Relaxed point defects in MnV2Se3 (P63/mcm)

Each is one defect in a periodic cell, named by the atoms that it adds and removes. Nearby atoms may have rearranged, and its site needn't be the most stable one. Unless it was free, the lattice is the bulk crystal's, which may come from another functional.

One Mn vacancy (Mn11Se36V24, net moment 3.6 μB), relaxed in r2SCAN:
71
Lattice="-9.804 -5.6603 0 9.804 -5.6603 0 0 0 12.2629" pbc="T T T"
Mn 3.243 -5.659 0.001
Se -1.136 -9.407 1.518
Se -4.395 -7.561 1.49
Se 2.135 -7.571 1.526
Se -7.617 -5.653 1.519
Se -1.095 -5.663 1.49
Se 5.452 -5.664 1.526
Se -4.389 -3.754 1.49
Se 2.143 -3.744 1.526
Se -1.126 -1.918 1.518
Mn 9.78 -5.659 2.858
V -3.279 -9.41 3.046
V -0.054 -7.559 3.037
V -6.557 -7.513 3.036
Mn -3.293 -5.659 3.031
V -6.549 -3.797 3.047
V -0.051 -3.771 3.046
V -3.267 -1.905 3.037
Mn 3.243 -5.659 3.054
Se 1.057 -9.429 4.561
Se 4.356 -7.564 4.574
Se -2.194 -7.546 4.591
Se -5.477 -5.668 4.592
Se 1.038 -5.671 4.574
Se 7.601 -5.667 4.56
Se -2.208 -3.765 4.592
Se 4.336 -3.744 4.574
Se 1.072 -1.882 4.56
V 3.233 -9.439 6.114
V -0.025 -7.557 6.113
V 6.52 -7.541 6.113
Mn -3.294 -5.66 6.127
Mn 3.244 -5.659 6.099
Mn 9.779 -5.66 6.114
V -0.024 -3.761 6.113
V 6.521 -3.778 6.113
V 3.234 -1.881 6.114
Se 2.144 -7.546 7.635
Se 5.427 -5.668 7.635
Se 2.158 -3.764 7.635
Se -1.107 -9.429 7.666
Se -4.405 -7.564 7.653
Se -7.651 -5.668 7.667
Se -1.087 -5.67 7.653
Se -4.386 -3.744 7.653
Se -1.121 -1.882 7.666
V 3.229 -9.411 9.181
V 0.005 -7.559 9.191
V 6.507 -7.514 9.191
Mn -3.293 -5.659 9.172
Mn 3.243 -5.659 9.195
V 0.002 -3.771 9.181
V 6.499 -3.797 9.181
V 3.217 -1.905 9.191
Mn 9.779 -5.659 9.368
Se 1.086 -9.407 10.709
Se -2.185 -7.57 10.701
Se 4.345 -7.561 10.736
Se -5.502 -5.663 10.701
Se 1.045 -5.663 10.737
Se 7.568 -5.654 10.71
Se 4.339 -3.754 10.737
Se -2.192 -3.744 10.701
Se 1.076 -1.917 10.709
V 3.188 -9.465 12.245
V -0.025 -7.589 12.245
V 6.548 -7.526 12.245
Mn -3.293 -5.66 12.226
V 6.566 -3.804 12.245
V -0.025 -3.709 12.246
V 3.206 -1.864 12.245
